Relaxed structures: Pnma Sb2S3(100) on F-43m GaP(110)

1 cell of Sb2S3(100) on 2 of GaP(110), with [010] along [1-10]; the film is strained by +0.1% and −3.1% in the plane and +1.6% along its normal. The learned potential PET-MAD placed the film on the substrate, for up to three pairs of terminations. DFT then relaxed up to 6 Å on each side of the interface, with the rest of the substrate held and the rest of the film rigid, and the same atoms of each slab alone.

The strained slab of Pnma Sb2S3(100) alone (24 S and 16 Sb atoms), relaxed in r2SCAN+rVV10:
40
Lattice="3.8427 0 0 0 10.8689 0 0 0 35.84" pbc="T T F"
S 3.837 6.162 6.775
Sb 1.915 7.788 7.509
S 1.915 3.326 7.586
S 3.837 9.598 8.722
Sb 3.836 4.476 8.761
Sb 1.915 0.858 9.554
S 1.916 6.85 9.762
S 3.837 2.181 10.618
Sb 3.837 8.548 10.951
S 1.916 10.307 11.627
S 3.837 4.859 12.625
Sb 1.919 3.152 13.285
S 1.911 7.572 13.568
S 3.841 1.411 14.467
Sb 3.833 6.328 14.703
Sb 1.921 10.075 15.305
S 1.914 4.155 15.547
S 0 8.859 16.453
Sb 3.838 2.401 16.74
S 1.915 0.694 17.382
S 3.835 6.118 18.436
Sb 1.911 7.824 19.102
S 1.916 3.405 19.377
S 3.832 9.572 20.281
Sb 3.836 4.642 20.512
Sb 1.909 0.896 21.132
S 1.914 6.823 21.368
S 3.83 2.122 22.272
Sb 3.832 8.577 22.547
S 1.912 10.287 23.21
S 3.831 4.875 24.204
Sb 1.91 3.121 24.896
S 1.91 7.616 25.232
S 3.838 1.433 26.061
Sb 3.832 6.265 26.294
Sb 1.916 9.88 27.042
S 1.912 4.192 27.119
S 3.838 8.771 28.25
Sb 3.833 2.345 28.331
S 1.913 0.734 29.046
